Relaxed structures: Al0.75Ga0.25As0.625Sb0.375/In0.125Ga0.875As0.625Sb0.375 on InP(001)

Each layer is strained to the substrate's lattice, and an alloy is one quasirandom cell.

A superlattice of the two layers (Al19As34Ga27In2Sb14), relaxed in r2SCAN:
96
Lattice="8.3226 0 0 0 8.3226 0 0 0 35.0244" pbc="T T T"
Al 0.004 0.03 0.694
Al 0.004 4.134 0.67
Al 4.153 0.095 0.79
Al 4.153 4.068 0.765
As 2.047 0.032 2.145
As 6.269 0.032 2.129
As 2.048 4.13 2.1
As 6.269 4.134 2.083
Ga 6.265 2.11 3.55
Al 1.99 6.218 3.462
Al 6.328 6.219 3.453
Al 2.052 2.106 3.551
As 4.157 2.125 4.93
As 8.317 6.19 4.926
As 0 2.118 4.958
Sb 4.163 6.216 4.978
Al 8.319 8.314 6.233
Ga 4.161 0.129 6.37
Al 8.316 4.15 6.42
Ga 4.164 4.051 6.515
Sb 2.039 0.03 7.889
Sb 6.277 0.026 7.892
As 2.041 4.114 7.881
As 6.274 4.109 7.889
Al 2.079 6.123 9.326
Al 6.237 6.119 9.33
Al 1.962 2.184 9.439
Ga 6.344 2.163 9.444
As 0 2.123 10.947
Sb 4.161 2.117 10.941
Sb 8.319 6.214 10.945
Sb 4.16 6.204 10.951
Al 8.321 0.121 12.419
Al 4.165 0.007 12.53
Al 8.319 4.054 12.481
Al 4.165 4.155 12.6
As 2.044 0.037 13.872
As 6.28 0.034 13.879
As 2.042 4.127 13.911
As 6.281 4.131 13.918
Al 1.955 6.247 15.225
Al 6.37 6.248 15.241
Al 2.08 2.078 15.326
Ga 6.242 2.079 15.348
As 0.01 2.083 16.71
As 4.15 2.087 16.74
As 0.009 6.238 16.739
Sb 4.156 6.238 16.695
Ga 0.007 0.028 18.103
Ga 0.007 4.13 18.14
Ga 4.154 0.078 18.183
Ga 4.156 4.086 18.222
As 2.054 0.028 19.539
As 6.268 0.028 19.496
As 2.053 4.131 19.606
As 6.27 4.131 19.563
Ga 2.001 6.276 20.931
Ga 6.309 6.274 20.864
Ga 2.057 2.04 21.013
Ga 6.271 2.042 20.952
As 8.282 6.34 22.343
As 4.201 1.988 22.352
As 8.291 1.995 22.387
Sb 4.189 6.315 22.411
Ga 8.238 0.002 23.856
In 8.249 4.178 23.862
Ga 4.266 0.115 23.959
In 4.258 4.032 23.987
Sb 2.057 0.044 25.432
As 6.284 0.039 25.421
Sb 2.05 4.13 25.625
As 6.295 4.137 25.61
Ga 6.25 6.287 26.87
Ga 6.342 2.05 26.974
Ga 2.089 6.3 27.041
Ga 1.959 2.031 27.156
Sb 8.287 6.271 28.544
Sb 4.192 2.055 28.553
As 8.271 2.055 28.559
Sb 4.209 6.271 28.553
Ga 8.296 4.062 30.023
Ga 8.293 0.103 30.066
Ga 4.184 4.159 30.123
Ga 4.188 0.005 30.171
As 2.046 0.03 31.472
As 6.276 0.031 31.525
As 2.046 4.134 31.45
As 6.274 4.132 31.497
Ga 1.968 6.242 32.817
Ga 6.354 6.24 32.848
Ga 2.078 2.082 32.902
Ga 6.244 2.083 32.938
As 0.008 2.079 34.308
As 4.152 2.078 34.331
As 0.007 6.246 34.337
Sb 4.154 6.246 34.296
